Relaxed structures from a DFT study of Be on Al's site at the I2 stacking fault on (0001) in AlN (P63mc)

They can include metastable forms and reference structures, such as a clean host or a free molecule. Learned potentials proposed many of the starting structures, and made any amorphous part.

A guest at one site (Al119BeN120, charge -1), relaxed in r2SCAN:
240
Lattice="9.3213 -5.3817 0 0 10.7633 0 -1.5536 -0.8969 24.9637" pbc="T T T"
N 4.661 -2.691 1.859
N 7.768 -2.69 1.859
N 0.001 0 1.858
N 3.108 0 1.859
N 6.215 0 1.86
N 1.554 2.691 1.858
N 4.662 2.691 1.859
N 7.769 2.691 1.859
N 0.001 5.382 1.859
N 3.108 5.382 1.859
N 6.215 5.382 1.859
N 1.554 8.072 1.859
Al 6.215 -3.587 2.461
Al 1.554 -0.897 2.459
Al 4.661 -0.897 2.46
Al 7.768 -0.897 2.461
Al 0.001 1.794 2.459
Al 3.108 1.794 2.459
Al 6.215 1.794 2.461
Al 1.554 4.485 2.46
Al 4.662 4.485 2.461
Al 7.769 4.485 2.46
Al 0.001 7.176 2.461
Al 3.108 7.176 2.461
N 6.215 -3.587 4.355
N 1.554 -0.897 4.352
N 4.661 -0.897 4.353
N 7.768 -0.896 4.355
N 0 1.794 4.352
N 3.108 1.794 4.352
N 6.215 1.794 4.355
N 1.554 4.485 4.353
N 4.662 4.485 4.355
N 7.769 4.485 4.353
N 0.001 7.175 4.355
N 3.108 7.175 4.355
Al 4.661 -2.69 4.96
Al 7.769 -2.691 4.959
Al 0.001 0.001 4.958
Al 3.107 0.001 4.958
Al 6.214 0 4.96
Al 1.554 2.69 4.958
Al 4.661 2.691 4.959
Al 7.769 2.692 4.96
Al 0.001 5.381 4.96
Al 3.107 5.381 4.96
Al 6.216 5.382 4.96
Al 1.554 8.073 4.959
N 7.769 -2.691 6.85
N 0.002 0.001 6.846
N 3.106 0.001 6.846
N 1.554 2.689 6.846
N 4.661 2.691 6.85
N 1.554 8.073 6.85
N 4.66 -2.689 6.851
N 6.213 0.001 6.851
N 7.77 2.693 6.851
N 0.002 5.38 6.851
N 3.107 5.38 6.851
N 6.217 5.382 6.851
Al 6.215 -3.586 7.458
Al 1.554 -0.894 7.462
Al 4.655 -0.893 7.464
Al 7.767 -0.897 7.458
Al 0.003 1.793 7.462
Al 3.106 1.793 7.462
Al 6.215 1.796 7.458
Al 1.554 4.478 7.464
Al 4.663 4.485 7.458
Al 7.775 4.489 7.464
Al 0.002 7.175 7.458
Al 3.107 7.175 7.458
N 6.212 -3.584 9.347
N 1.554 -0.898 9.345
N 7.764 -0.896 9.347
N -0.001 1.795 9.345
N 3.109 1.795 9.345
N 6.218 1.797 9.347
N 4.666 4.486 9.347
N 0.002 7.172 9.347
N 3.107 7.172 9.347
N 4.652 -0.891 9.352
N 1.554 4.474 9.352
N 7.778 4.491 9.352
Al 4.656 -2.686 9.954
Al 7.771 -2.692 9.953
Al 0.02 0.011 9.994
Al 3.089 0.011 9.994
Al 6.208 0.002 9.954
Al 1.554 2.669 9.994
Al 4.659 2.69 9.953
Al 7.774 2.696 9.953
Al 0.002 5.375 9.954
Al 3.106 5.375 9.954
Al 6.222 5.384 9.954
Al 1.554 8.075 9.953
N 4.652 -2.686 11.856
N 7.764 -2.688 11.853
N 0.043 0.025 11.872
N 3.065 0.025 11.872
N 6.206 0.006 11.856
N 1.554 2.642 11.872
N 4.666 2.694 11.853
N 7.777 2.696 11.855
N 0 5.372 11.856
N 3.108 5.372 11.856
N 6.224 5.387 11.856
N 1.554 8.068 11.853
Al 7.811 -4.489 12.455
Al 3.09 -1.754 12.455
Al 6.212 -1.792 12.456
Be 1.554 0.897 12.459
Al 4.619 0.893 12.455
Al 7.769 0.897 12.457
Al 0.026 3.553 12.455
Al 3.083 3.553 12.455
Al 6.218 3.59 12.456
Al 1.554 6.276 12.456
Al 4.661 6.279 12.457
Al 0.018 9.009 12.455
N 1.554 0.897 14.329
N 7.767 -4.484 14.369
N 3.108 -1.795 14.369
N 6.214 -1.793 14.368
N 4.663 0.898 14.369
N 7.768 0.897 14.368
N -0.001 3.589 14.369
N 3.109 3.589 14.369
N 6.216 3.589 14.367
N 1.554 6.277 14.368
N 4.661 6.279 14.368
N 0.001 8.968 14.369
Al 1.554 -0.866 14.934
Al 0.027 1.779 14.934
Al 3.081 1.779 14.934
Al 6.219 -3.588 14.962
Al 4.657 -0.894 14.961
Al 7.771 -0.9 14.962
Al 6.211 1.793 14.962
Al 1.554 4.48 14.961
Al 4.659 4.482 14.962
Al 7.773 4.487 14.961
Al 0.002 7.18 14.962
Al 3.106 7.18 14.962
N 6.214 -3.587 16.865
N 1.554 -0.897 16.857
N 4.662 -0.897 16.865
N 7.768 -0.896 16.865
N 0.001 1.794 16.857
N 3.108 1.794 16.857
N 6.216 1.795 16.865
N 1.554 4.485 16.865
N 4.662 4.485 16.865
N 7.768 4.485 16.865
N 0.001 7.175 16.865
N 3.108 7.175 16.865
Al 7.772 -4.482 17.442
Al 3.104 -1.791 17.442
Al 6.214 -1.793 17.448
Al 1.554 0.897 17.436
Al 4.658 0.899 17.442
Al 7.768 0.897 17.448
Al 0.001 3.584 17.442
Al 3.108 3.584 17.442
Al 6.216 3.589 17.448
Al 1.554 6.278 17.448
Al 4.661 6.279 17.448
Al 0.005 8.972 17.442
N 7.769 -4.484 19.349
N 3.108 -1.794 19.349
N 1.554 0.897 19.347
N 4.661 0.897 19.349
N 0.001 3.588 19.349
N 3.108 3.588 19.349
N 0.001 8.97 19.349
N 6.215 -1.794 19.352
N 7.768 0.897 19.352
N 6.215 3.588 19.352
N 1.554 6.279 19.352
N 4.661 6.279 19.352
Al 6.216 -3.588 19.938
Al 1.554 -0.896 19.935
Al 4.661 -0.896 19.936
Al 7.769 -0.897 19.938
Al 0.002 1.794 19.935
Al 3.107 1.794 19.935
Al 6.214 1.794 19.938
Al 1.554 4.484 19.936
Al 4.661 4.485 19.938
Al 7.769 4.485 19.936
Al 0.001 7.177 19.938
Al 3.108 7.177 19.938
N 6.215 -3.588 21.84
N 1.554 -0.897 21.838
N 4.661 -0.897 21.839
N 7.769 -0.897 21.84
N 0.001 1.794 21.838
N 3.108 1.794 21.838
N 6.215 1.794 21.84
N 1.554 4.485 21.839
N 4.661 4.485 21.84
N 7.769 4.485 21.839
N 0.001 7.176 21.84
N 3.108 7.176 21.84
Al 7.769 -4.484 22.431
Al 3.108 -1.793 22.431
Al 6.215 -1.793 22.431
Al 1.554 0.897 22.43
Al 4.661 0.897 22.431
Al 7.768 0.897 22.431
Al 0.001 3.588 22.431
Al 3.108 3.588 22.431
Al 6.215 3.588 22.431
Al 1.554 6.279 22.431
Al 4.661 6.279 22.431
Al 0.001 8.97 22.431
N 7.768 -4.484 24.33
N 3.108 -1.794 24.33
N 6.215 -1.793 24.33
N 1.554 0.897 24.33
N 4.661 0.897 24.33
N 7.768 0.897 24.33
N 0.001 3.588 24.33
N 3.108 3.588 24.33
N 6.215 3.588 24.33
N 1.554 6.279 24.33
N 4.661 6.279 24.33
N 0.001 8.97 24.33
Al 6.215 -3.587 24.927
Al 1.554 -0.897 24.926
Al 4.661 -0.897 24.927
Al 7.768 -0.897 24.927
Al 0.001 1.794 24.926
Al 3.108 1.794 24.927
Al 6.215 1.794 24.927
Al 1.554 4.485 24.927
Al 4.661 4.485 24.927
Al 7.768 4.485 24.926
Al 0.001 7.176 24.927
Al 3.108 7.176 24.927

A guest at one site (Al119BeN120, charge -1), relaxed in r2SCAN:
240
Lattice="9.3213 -5.3817 0 0 10.7633 0 -1.5536 -0.8969 24.9637" pbc="T T T"
N 4.66 -2.691 1.864
N 7.767 -2.691 1.861
N 0 0 1.858
N 3.108 0 1.861
N 6.214 0 1.864
N 1.554 2.691 1.861
N 4.661 2.691 1.864
N 7.768 2.69 1.861
N 0 5.381 1.864
N 3.107 5.381 1.864
N 6.213 5.382 1.861
N 1.553 8.071 1.861
Al 6.215 -3.588 2.469
Al 1.554 -0.897 2.464
Al 4.66 -0.897 2.469
Al 7.768 -0.898 2.469
Al 0 1.794 2.464
Al 3.107 1.793 2.469
Al 6.215 1.794 2.469
Al 1.554 4.484 2.469
Al 4.661 4.485 2.469
Al 7.768 4.484 2.464
Al 0 7.176 2.468
Al 3.106 7.176 2.469
N 6.215 -3.588 4.359
N 1.554 -0.897 4.35
N 4.66 -0.896 4.36
N 7.768 -0.898 4.36
N 0 1.794 4.35
N 3.106 1.793 4.359
N 6.215 1.794 4.36
N 1.554 4.483 4.36
N 4.662 4.485 4.36
N 7.767 4.484 4.35
N 0 7.176 4.359
N 3.106 7.176 4.36
Al 4.661 -2.691 4.966
Al 7.772 -2.695 4.97
Al 0 0 4.961
Al 3.102 -0.002 4.97
Al 6.214 0 4.968
Al 1.549 2.687 4.97
Al 4.66 2.69 4.966
Al 7.769 2.696 4.97
Al 0 5.382 4.966
Al 3.107 5.381 4.968
Al 6.219 5.38 4.97
Al 1.552 8.078 4.97
N 0 0 6.832
N 4.66 -2.691 6.855
N 7.772 -2.696 6.857
N 3.1 -0.001 6.857
N 6.214 0 6.858
N 1.549 2.685 6.857
N 4.661 2.691 6.855
N 7.77 2.697 6.857
N 0 5.381 6.855
N 3.107 5.381 6.858
N 6.221 5.381 6.857
N 1.551 8.078 6.857
Al 6.216 -3.589 7.461
Al 1.53 -0.884 7.498
Al 4.653 -0.895 7.461
Al 7.769 -0.905 7.461
Al 0 1.767 7.498
Al 3.105 1.792 7.461
Al 6.22 1.799 7.461
Al 1.552 4.477 7.461
Al 4.668 4.487 7.461
Al 7.791 4.498 7.498
Al 0 7.178 7.461
Al 3.101 7.18 7.461
N 6.209 -3.585 9.35
N 3.112 1.797 9.35
N 0 7.17 9.35
N 1.508 -0.871 9.367
N 4.651 -0.892 9.351
N 7.768 -0.908 9.351
N 0 1.741 9.368
N 6.223 1.799 9.351
N 1.553 4.474 9.351
N 4.67 4.49 9.351
N 7.813 4.511 9.368
N 3.098 7.181 9.351
Al 4.658 -2.689 9.941
Al 7.793 -2.727 9.938
Al 3.063 -0.005 9.938
Al 6.214 0 9.94
Al 1.528 2.655 9.938
Al 4.664 2.692 9.941
Al 7.786 2.731 9.938
Al 0 5.378 9.941
Al 3.107 5.382 9.94
Al 6.258 5.377 9.938
Al 1.536 8.112 9.938
Be 0 0 9.96
N 0 0 11.813
N 4.659 -2.69 11.853
N 7.767 -2.691 11.853
N 3.108 0 11.853
N 6.214 0 11.852
N 1.554 2.691 11.853
N 4.662 2.691 11.853
N 7.768 2.69 11.853
N 0 5.38 11.853
N 3.107 5.382 11.852
N 6.213 5.382 11.853
N 1.553 8.071 11.853
Al 7.794 -4.5 12.42
Al 3.103 -1.792 12.447
Al 6.218 -1.797 12.447
Al 1.528 0.882 12.42
Al 4.656 0.895 12.447
Al 7.769 0.901 12.447
Al 0 3.582 12.447
Al 3.104 3.585 12.447
Al 6.219 3.59 12.447
Al 1.553 6.283 12.447
Al 4.665 6.277 12.447
Al 0 8.999 12.42
N 7.769 -4.485 14.357
N 3.108 -1.794 14.365
N 6.214 -1.794 14.364
N 1.553 0.896 14.357
N 4.661 0.897 14.364
N 7.768 0.896 14.364
N 0 3.588 14.365
N 3.107 3.588 14.364
N 6.214 3.587 14.365
N 1.554 6.278 14.364
N 4.66 6.278 14.364
N 0 8.97 14.357
Al 6.219 -3.591 14.955
Al 1.55 -0.895 14.953
Al 4.66 -0.897 14.96
Al 7.768 -0.897 14.96
Al 0 1.79 14.953
Al 3.103 1.791 14.954
Al 6.214 1.794 14.96
Al 1.553 4.484 14.96
Al 4.661 4.484 14.96
Al 7.771 4.486 14.953
Al 0 7.181 14.955
Al 3.107 7.176 14.96
N 6.215 -3.588 16.86
N 1.554 -0.897 16.86
N 4.661 -0.897 16.862
N 7.768 -0.897 16.862
N 0 1.794 16.86
N 3.107 1.794 16.86
N 6.214 1.794 16.863
N 1.554 4.485 16.862
N 4.661 4.485 16.863
N 7.768 4.485 16.86
N 0 7.176 16.86
N 3.107 7.175 16.862
Al 7.768 -4.485 17.446
Al 3.106 -1.794 17.447
Al 6.214 -1.795 17.448
Al 1.553 0.897 17.446
Al 4.66 0.897 17.448
Al 7.768 0.897 17.448
Al 0 3.587 17.447
Al 3.107 3.587 17.448
Al 6.215 3.588 17.447
Al 1.553 6.279 17.448
Al 4.661 6.279 17.448
Al 0 8.97 17.446
N 7.768 -4.485 19.349
N 3.107 -1.794 19.349
N 6.214 -1.794 19.35
N 1.554 0.897 19.349
N 4.661 0.897 19.35
N 7.768 0.897 19.35
N 0 3.587 19.349
N 3.107 3.587 19.35
N 6.214 3.588 19.349
N 1.554 6.278 19.35
N 4.661 6.279 19.35
N 0 8.969 19.349
Al 6.215 -3.588 19.941
Al 1.554 -0.897 19.941
Al 4.661 -0.897 19.941
Al 7.768 -0.897 19.941
Al 0 1.794 19.94
Al 3.107 1.794 19.941
Al 6.214 1.794 19.941
Al 1.554 4.484 19.941
Al 4.661 4.485 19.941
Al 7.768 4.485 19.94
Al 0 7.176 19.941
Al 3.107 7.175 19.941
N 6.214 -3.588 21.84
N 1.554 -0.897 21.84
N 4.661 -0.897 21.84
N 7.768 -0.897 21.84
N 0 1.794 21.84
N 3.107 1.794 21.84
N 6.214 1.793 21.84
N 1.554 4.485 21.84
N 4.661 4.485 21.84
N 7.768 4.485 21.84
N 0 7.175 21.84
N 3.107 7.175 21.84
Al 7.768 -4.485 22.436
Al 3.107 -1.794 22.436
Al 6.214 -1.794 22.436
Al 1.554 0.897 22.436
Al 4.661 0.897 22.436
Al 7.768 0.897 22.436
Al 0 3.588 22.436
Al 3.107 3.587 22.436
Al 6.214 3.587 22.435
Al 1.554 6.278 22.436
Al 4.661 6.279 22.436
Al 0 8.969 22.436
N 7.768 -4.484 24.331
N 3.107 -1.794 24.332
N 6.214 -1.794 24.332
N 1.554 0.897 24.332
N 4.66 0.896 24.332
N 7.768 0.896 24.331
N 0 3.588 24.332
N 3.107 3.587 24.332
N 6.214 3.587 24.331
N 1.554 6.278 24.332
N 4.66 6.279 24.332
N 0 8.969 24.331
Al 6.214 -3.588 24.932
Al 1.554 -0.897 24.932
Al 4.661 -0.897 24.934
Al 7.768 -0.897 24.934
Al 0 1.794 24.932
Al 3.107 1.794 24.934
Al 6.214 1.793 24.932
Al 1.554 4.485 24.934
Al 4.66 4.485 24.932
Al 7.768 4.485 24.931
Al 0 7.175 24.932
Al 3.107 7.175 24.934

A guest at one site (Al119BeN120, charge -1), relaxed in r2SCAN:
240
Lattice="9.3213 -5.3817 0 0 10.7633 0 -1.5536 -0.8969 24.9637" pbc="T T T"
N 4.661 -2.691 1.858
N 7.768 -2.691 1.858
N 0.001 0 1.858
N 3.108 0 1.858
N 6.215 0 1.858
N 1.554 2.691 1.858
N 4.661 2.691 1.858
N 7.768 2.691 1.858
N 0.001 5.382 1.858
N 3.108 5.381 1.858
N 6.215 5.382 1.858
N 1.554 8.072 1.858
Al 6.215 -3.588 2.455
Al 1.554 -0.897 2.454
Al 4.661 -0.897 2.455
Al 7.768 -0.897 2.454
Al 0.001 1.794 2.454
Al 3.108 1.794 2.455
Al 6.215 1.794 2.455
Al 1.554 4.485 2.455
Al 4.661 4.485 2.455
Al 7.768 4.485 2.455
Al 0.001 7.176 2.455
Al 3.108 7.175 2.454
N 6.215 -3.588 4.352
N 1.554 -0.897 4.351
N 4.661 -0.897 4.352
N 7.768 -0.897 4.352
N 0.001 1.794 4.351
N 3.108 1.794 4.351
N 6.215 1.794 4.352
N 1.554 4.485 4.352
N 4.661 4.485 4.352
N 7.769 4.485 4.352
N 0.001 7.176 4.352
N 3.108 7.175 4.352
Al 4.661 -2.691 4.953
Al 7.769 -2.691 4.953
Al 0.001 0 4.953
Al 3.108 0 4.953
Al 6.215 0 4.953
Al 1.554 2.691 4.953
Al 4.661 2.691 4.953
Al 7.768 2.691 4.953
Al 0 5.381 4.953
Al 3.108 5.381 4.953
Al 6.215 5.381 4.953
Al 1.554 8.073 4.953
N 4.661 -2.691 6.847
N 7.768 -2.69 6.847
N 0.001 0 6.847
N 3.108 0 6.847
N 6.214 0 6.847
N 1.554 2.691 6.847
N 4.661 2.691 6.847
N 7.768 2.691 6.847
N 0 5.381 6.847
N 3.108 5.381 6.847
N 6.215 5.381 6.847
N 1.555 8.072 6.847
Al 6.215 -3.588 7.451
Al 1.555 -0.897 7.453
Al 4.661 -0.897 7.453
Al 7.767 -0.896 7.453
Al 0.001 1.794 7.453
Al 3.108 1.794 7.454
Al 6.214 1.794 7.453
Al 1.554 4.484 7.453
Al 4.661 4.484 7.453
Al 7.77 4.486 7.453
Al 0.001 7.176 7.451
Al 3.108 7.174 7.453
N 6.215 -3.588 9.342
N 1.555 -0.898 9.344
N 4.66 -0.898 9.344
N 7.765 -0.895 9.345
N 0.001 1.795 9.344
N 3.108 1.794 9.344
N 6.215 1.795 9.344
N 1.553 4.484 9.344
N 4.662 4.484 9.344
N 7.772 4.487 9.345
N 0.001 7.176 9.342
N 3.108 7.171 9.345
Al 4.661 -2.692 9.951
Al 7.768 -2.69 9.951
Al 0.006 0.003 9.959
Al 3.108 0.002 9.959
Al 6.209 0.003 9.959
Al 1.556 2.69 9.959
Al 4.66 2.69 9.959
Al 7.769 2.692 9.951
Al -0.001 5.382 9.951
Al 3.108 5.375 9.959
Al 6.216 5.382 9.951
Al 1.555 8.071 9.951
N 4.66 -2.695 11.851
N 7.765 -2.688 11.851
N 0.01 0.005 11.858
N 3.108 -0.002 11.853
N 6.205 0.005 11.858
N 1.553 2.692 11.853
N 4.663 2.692 11.853
N 7.772 2.694 11.851
N -0.004 5.383 11.851
N 3.108 5.371 11.858
N 6.219 5.383 11.851
N 1.555 8.068 11.851
Al 7.775 -4.482 12.469
Al 3.108 -1.792 12.468
Al 6.209 -1.789 12.469
Al 1.573 0.908 12.511
Al 4.642 0.908 12.511
Al 7.761 0.899 12.469
Al 0.002 3.587 12.468
Al 3.108 3.566 12.511
Al 6.213 3.587 12.468
Al 1.556 6.271 12.469
Al 4.66 6.271 12.47
Al 0.006 8.974 12.47
N 7.777 -4.479 14.371
N 3.108 -1.801 14.367
N 6.205 -1.79 14.371
N 1.595 0.921 14.391
N 4.62 0.921 14.391
N 7.76 0.903 14.371
N 3.108 3.54 14.391
N -0.005 3.591 14.367
N 6.221 3.591 14.367
N 1.553 6.268 14.371
N 4.662 6.268 14.371
N 0.01 8.974 14.371
Al 6.215 -3.588 14.971
Al 1.573 -0.86 14.969
Al 4.642 -0.86 14.969
Al 7.765 -0.895 14.97
Al 0.042 1.792 14.969
Be 3.108 1.794 14.985
Al 6.173 1.792 14.969
Al 1.577 4.45 14.969
Al 4.639 4.45 14.969
Al 7.772 4.487 14.97
Al 0.001 7.176 14.972
Al 3.108 7.171 14.97
N 3.108 1.794 16.82
N 6.215 -3.588 16.87
N 1.555 -0.901 16.869
N 4.66 -0.901 16.869
N 7.766 -0.896 16.869
N -0.002 1.797 16.869
N 6.217 1.797 16.869
N 1.55 4.486 16.869
N 4.665 4.486 16.869
N 7.77 4.486 16.869
N 0.001 7.176 16.87
N 3.108 7.173 16.869
Al 1.58 0.912 17.414
Al 4.635 0.912 17.414
Al 3.108 3.558 17.414
Al 7.773 -4.482 17.451
Al 3.108 -1.793 17.45
Al 6.211 -1.791 17.451
Al 7.764 0.899 17.451
Al 0.002 3.587 17.45
Al 6.214 3.587 17.45
Al 1.554 6.274 17.451
Al 4.661 6.274 17.451
Al 0.005 8.972 17.451
N 1.555 0.897 19.341
N 4.661 0.897 19.341
N 3.108 3.587 19.341
N 7.768 -4.485 19.355
N 3.108 -1.795 19.355
N 6.215 -1.794 19.355
N 7.769 0.897 19.355
N -0.001 3.589 19.355
N 6.216 3.589 19.355
N 1.554 6.279 19.355
N 4.661 6.279 19.355
N 0 8.969 19.355
Al 6.215 -3.588 19.939
Al 1.555 -0.892 19.931
Al 4.661 -0.892 19.931
Al 7.769 -0.897 19.938
Al 0.005 1.792 19.931
Al 3.108 1.794 19.922
Al 6.21 1.792 19.931
Al 1.558 4.482 19.931
Al 4.657 4.482 19.931
Al 7.768 4.485 19.939
Al 0.001 7.176 19.939
Al 3.108 7.176 19.939
N 6.215 -3.588 21.842
N 1.554 -0.896 21.838
N 4.661 -0.896 21.838
N 7.768 -0.897 21.842
N 0.001 1.794 21.838
N 3.108 1.794 21.835
N 6.214 1.794 21.838
N 1.555 4.484 21.838
N 4.661 4.484 21.838
N 7.768 4.485 21.842
N 0.001 7.176 21.842
N 3.108 7.175 21.842
Al 7.769 -4.484 22.428
Al 3.108 -1.793 22.426
Al 6.214 -1.793 22.428
Al 1.556 0.898 22.425
Al 4.66 0.898 22.425
Al 7.767 0.898 22.428
Al 0.002 3.587 22.426
Al 3.108 3.586 22.425
Al 6.214 3.587 22.426
Al 1.554 6.277 22.428
Al 4.661 6.277 22.428
Al 0.002 8.97 22.428
N 7.769 -4.484 24.33
N 3.108 -1.794 24.329
N 6.214 -1.794 24.33
N 1.555 0.897 24.329
N 4.661 0.897 24.329
N 7.768 0.897 24.33
N 0.001 3.588 24.329
N 3.108 3.587 24.329
N 6.215 3.588 24.33
N 1.554 6.278 24.33
N 4.661 6.278 24.33
N 0.001 8.97 24.33
Al 6.215 -3.588 24.922
Al 1.554 -0.896 24.921
Al 4.661 -0.896 24.922
Al 7.768 -0.897 24.922
Al 0.001 1.794 24.921
Al 3.108 1.794 24.921
Al 6.214 1.794 24.922
Al 1.554 4.484 24.922
Al 4.661 4.484 24.922
Al 7.768 4.485 24.921
Al 0.001 7.176 24.922
Al 3.108 7.176 24.922

A guest at one site (Al119BeN120, charge -1), relaxed in r2SCAN:
240
Lattice="9.3213 -5.3817 0 0 10.7633 0 -1.5536 -0.8969 24.9637" pbc="T T T"
N 4.661 -2.69 1.869
N 7.769 -2.692 1.869
N 0.001 0 1.868
N 3.107 -0.001 1.86
N 6.213 0 1.868
N 1.554 2.69 1.86
N 4.661 2.69 1.86
N 7.767 2.689 1.869
N 0.002 5.38 1.869
N 3.107 5.38 1.868
N 6.213 5.38 1.869
N 1.554 8.073 1.869
Al 6.214 -3.588 2.476
Al 1.558 -0.894 2.479
Al 4.656 -0.894 2.479
Al 7.768 -0.897 2.475
Al 0.006 1.795 2.479
Al 3.107 1.793 2.472
Al 6.209 1.795 2.479
Al 1.555 4.478 2.479
Al 4.66 4.478 2.479
Al 7.768 4.484 2.475
Al 0 7.175 2.476
Al 3.107 7.174 2.475
N 3.107 1.793 4.344
N 6.214 -3.588 4.366
N 1.558 -0.892 4.367
N 4.656 -0.892 4.367
N 7.769 -0.898 4.364
N 0.007 1.794 4.367
N 6.207 1.794 4.367
N 1.556 4.477 4.366
N 4.658 4.477 4.367
N 7.767 4.483 4.364
N 0 7.175 4.366
N 3.107 7.176 4.364
Al 4.659 -2.684 4.97
Al 7.775 -2.694 4.97
Al 0.002 0 4.969
Al 3.107 0.026 5.01
Al 6.213 0 4.969
Al 1.577 2.677 5.01
Al 4.637 2.677 5.01
Al 7.761 2.688 4.97
Al 0.006 5.376 4.97
Al 3.107 5.379 4.969
Al 6.208 5.376 4.97
Al 1.555 8.079 4.97
N 4.661 -2.681 6.86
N 7.777 -2.697 6.86
N -0.006 -0.004 6.856
N 6.221 -0.004 6.856
N 3.107 0.05 6.88
N 1.598 2.665 6.88
N 4.617 2.665 6.88
N 7.759 2.685 6.86
N 0.01 5.376 6.86
N 3.107 5.389 6.856
N 6.205 5.376 6.86
N 1.553 8.083 6.86
Al 6.214 -3.588 7.448
Al 1.576 -0.862 7.446
Al 4.638 -0.862 7.446
Al 7.772 -0.9 7.448
Al 0.042 1.795 7.446
Al 6.172 1.795 7.446
Al 1.573 4.447 7.446
Al 4.641 4.447 7.446
Al 7.764 4.482 7.449
Al 0 7.175 7.448
Al 3.107 7.179 7.449
Be 3.107 1.793 7.479
N 6.214 -3.588 9.347
N 1.55 -0.898 9.347
N 4.665 -0.898 9.347
N 7.77 -0.899 9.347
N -0.002 1.79 9.347
N 3.107 1.793 9.299
N 6.217 1.79 9.347
N 1.555 4.488 9.347
N 4.659 4.488 9.347
N 7.766 4.483 9.347
N 0 7.175 9.347
N 3.107 7.178 9.347
Al 4.661 -2.686 9.929
Al 7.773 -2.694 9.929
Al 0.001 0 9.929
Al 3.107 0.029 9.893
Al 6.214 0 9.929
Al 1.579 2.676 9.893
Al 4.635 2.676 9.893
Al 7.763 2.687 9.929
Al 0.005 5.379 9.929
Al 3.107 5.38 9.929
Al 6.209 5.379 9.929
Al 1.554 8.078 9.929
N 4.662 -2.691 11.847
N 7.768 -2.692 11.847
N -0.001 -0.002 11.847
N 3.107 0.001 11.834
N 6.216 -0.002 11.847
N 1.555 2.69 11.834
N 4.66 2.69 11.834
N 7.768 2.69 11.847
N 0.001 5.381 11.847
N 3.107 5.383 11.847
N 6.214 5.381 11.847
N 1.553 8.072 11.847
Al 7.768 -4.486 12.444
Al 3.107 -1.788 12.436
Al 6.215 -1.794 12.444
Al 1.557 0.898 12.433
Al 4.657 0.898 12.433
Al 7.768 0.896 12.444
Al 0.006 3.584 12.436
Al 3.107 3.583 12.433
Al 6.209 3.584 12.436
Al 1.554 6.278 12.444
Al 4.66 6.278 12.444
Al 0 8.969 12.444
N 7.768 -4.486 14.36
N 3.108 -1.793 14.356
N 6.215 -1.795 14.36
N 1.554 0.896 14.355
N 4.661 0.896 14.355
N 7.769 0.896 14.36
N 0.001 3.586 14.356
N 3.108 3.587 14.355
N 6.214 3.586 14.356
N 1.554 6.278 14.36
N 4.661 6.278 14.36
N 0 8.968 14.36
Al 6.215 -3.589 14.959
Al 1.554 -0.896 14.956
Al 4.661 -0.896 14.956
Al 7.77 -0.898 14.957
Al 0.002 1.793 14.956
Al 3.108 1.793 14.954
Al 6.213 1.793 14.956
Al 1.555 4.483 14.956
Al 4.66 4.483 14.956
Al 7.767 4.483 14.957
Al 0 7.175 14.959
Al 3.108 7.176 14.957
N 6.215 -3.589 16.86
N 1.554 -0.898 16.858
N 4.661 -0.897 16.858
N 7.769 -0.898 16.859
N 0.001 1.793 16.858
N 3.108 1.793 16.857
N 6.214 1.793 16.858
N 1.554 4.484 16.858
N 4.661 4.484 16.858
N 7.768 4.484 16.859
N 0 7.175 16.86
N 3.108 7.175 16.859
Al 7.768 -4.486 17.449
Al 3.108 -1.794 17.449
Al 6.215 -1.794 17.449
Al 1.554 0.896 17.449
Al 4.661 0.896 17.449
Al 7.768 0.896 17.449
Al 0.001 3.587 17.449
Al 3.108 3.587 17.449
Al 6.214 3.587 17.449
Al 1.554 6.278 17.449
Al 4.661 6.278 17.449
Al 0 8.969 17.449
N 7.768 -4.486 19.348
N 3.108 -1.795 19.348
N 6.215 -1.795 19.348
N 1.554 0.896 19.348
N 4.661 0.896 19.348
N 7.768 0.896 19.348
N 0 3.587 19.348
N 3.108 3.587 19.348
N 6.214 3.587 19.348
N 1.554 6.278 19.348
N 4.661 6.278 19.348
N 0 8.969 19.348
Al 6.214 -3.589 19.945
Al 1.554 -0.898 19.944
Al 4.661 -0.898 19.944
Al 7.768 -0.898 19.945
Al 0 1.793 19.944
Al 3.108 1.793 19.944
Al 6.215 1.793 19.945
Al 1.554 4.484 19.944
Al 4.661 4.484 19.945
Al 7.768 4.484 19.944
Al 0 7.174 19.945
Al 3.108 7.175 19.945
N 6.214 -3.588 21.841
N 1.554 -0.898 21.84
N 4.661 -0.898 21.84
N 7.768 -0.898 21.841
N 0 1.793 21.84
N 3.108 1.793 21.84
N 6.215 1.793 21.841
N 1.554 4.484 21.84
N 4.661 4.484 21.841
N 7.768 4.484 21.84
N 0 7.174 21.841
N 3.107 7.174 21.841
Al 7.768 -4.486 22.441
Al 3.108 -1.795 22.441
Al 6.215 -1.795 22.443
Al 1.554 0.896 22.44
Al 4.661 0.896 22.441
Al 7.768 0.896 22.443
Al 0 3.587 22.441
Al 3.107 3.587 22.441
Al 6.215 3.587 22.443
Al 1.554 6.278 22.443
Al 4.661 6.278 22.443
Al 0 8.968 22.441
N 7.767 -4.486 24.333
N 3.108 -1.795 24.333
N 6.215 -1.795 24.336
N 1.554 0.896 24.331
N 4.662 0.896 24.333
N 7.768 0.896 24.336
N 0 3.588 24.333
N 3.107 3.588 24.333
N 6.214 3.587 24.336
N 1.554 6.278 24.336
N 4.661 6.278 24.336
N 0 8.968 24.333
Al 6.215 -3.589 24.941
Al 1.554 -0.898 24.937
Al 4.66 -0.897 24.941
Al 0 1.793 24.937
Al 3.107 1.793 24.937
Al 6.214 1.792 24.942
Al -1.552 4.484 24.941
Al 1.554 4.483 24.941
Al 4.66 4.484 24.942
Al 0 7.176 24.941
Al 3.108 7.176 24.941
Al -1.553 9.866 24.941
